Relaxed crystal structures

Ca5Ta4O15 (P-3c1), relaxed in r2SCANh:
{"group": "P-3c1", "cell": {"a": 5.476, "c": 23.188}, "sites": [["Ca", "2b", 0, 0, 0], ["Ca", "4d", "1/3", "2/3", 0.1168], ["Ca", "4d", "1/3", "2/3", 0.2684], ["Ta", "4c", 0, 0, 0.1568], ["Ta", "4d", "1/3", "2/3", 0.4475], ["O", "6e", 0.5, 0, 0], ["O", "12g", 0.0735, 0.3376, 0.1927], ["O", "12g", 0.098, 0.3224, 0.9046]]}

Ca2ScTaO6 (P21/c), relaxed in r2SCANh:
{"group": "P2_1/c", "cell": {"a": 5.48, "b": 5.644, "c": 9.571, "beta": 124.98}, "sites": [["Ca", "4e", 0.2611, 0.0501, 0.7486], ["Sc", "2a", 0, 0, 0], ["Ta", "2d", 0.5, 0, 0.5], ["O", "4e", 0.1606, 0.0334, 0.2574], ["O", "4e", 0.2576, 0.6965, 0.0488], ["O", "4e", 0.3596, 0.2111, 0.0532]]}

CaBiTaO5 (Pbca), relaxed in r2SCANh:
{"group": "Pbca", "cell": {"a": 5.472, "b": 16.047, "c": 10.381}, "sites": [["Ca", "8c", 0.0255, 0.0697, 0.1341], ["Bi", "8c", 0.0428, 0.7443, 0.1455], ["Ta", "8c", -0.0324, 0.074, 0.6177], ["O", "8c", 0.0899, 0.1752, 0.6927], ["O", "8c", 0.2546, 0.5226, 0.7639], ["O", "8c", 0.2222, 0.6384, -0.0056], ["O", "8c", 0.2852, 0.531, 0.5076], ["O", "8c", 0.2536, 0.1694, 0.276]]}

CaBiTaO5 (P21/c), relaxed in r2SCANh:
{"group": "P2_1/c", "cell": {"a": 7.527, "b": 5.437, "c": 11.172, "beta": 109.87}, "sites": [["Ca", "4e", 0.8508, 0.4398, 0.183], ["Bi", "4e", 0.3291, 0.4992, 0.1368], ["Ta", "2a", 0, 0, 0], ["Ta", "2b", 0.5, 0, 0], ["O", "4e", 0.1229, 0.2119, 0.149], ["O", "4e", 0.0335, 0.7279, 0.1235], ["O", "4e", 0.548, 0.1674, 0.1746], ["O", "4e", 0.5998, 0.6947, 0.0826], ["O", "4e", 0.7554, 0.1156, 0.0132]]}

Ca2HoTaO6 (P21/c), relaxed in r2SCANh:
{"group": "P2_1/c", "cell": {"a": 5.568, "b": 5.788, "c": 9.755, "beta": 124.72}, "sites": [["Ca", "4e", 0.2615, 0.0536, 0.7469], ["Ho", "2a", 0, 0, 0], ["Ta", "2d", 0.5, 0, 0.5], ["O", "4e", 0.1548, 0.0466, 0.266], ["O", "4e", 0.2651, 0.6848, 0.0542], ["O", "4e", 0.3846, 0.2147, 0.0644]]}

CaBiTaO5 (P21), relaxed in r2SCANh:
{"group": "P2_1", "cell": {"a": 7.644, "b": 5.443, "c": 11.379, "beta": 110.4}, "sites": [["Ca", "2a", 0.8544, 0.4398, 0.9293], ["Ca", "2a", 0.1581, 0.5834, 0.5645], ["Bi", "2a", 0.2955, 0.5153, 0.8921], ["Bi", "2a", 0.6476, 0.5146, 0.615], ["Ta", "2a", 0.011, 0.0211, 0.7445], ["Ta", "2a", 0.5153, 0.0023, 0.7505], ["O", "2a", 0.1275, 0.2201, 0.9126], ["O", "2a", 0.9112, 0.8166, 0.604], ["O", "2a", 0.0543, 0.7305, 0.8758], ["O", "2a", 1.0225, 0.2923, 0.6465], ["O", "2a", 0.5882, 0.1523, 0.9189], ["O", "2a", 0.4431, 0.817, 0.5736], ["O", "2a", 0.6313, 0.6936, 0.8033], ["O", "2a", 0.4246, 0.2969, 0.6456], ["O", "2a", 0.7707, 0.1303, 0.7534], ["O", "2a", 0.2731, 0.9059, 0.7534]]}
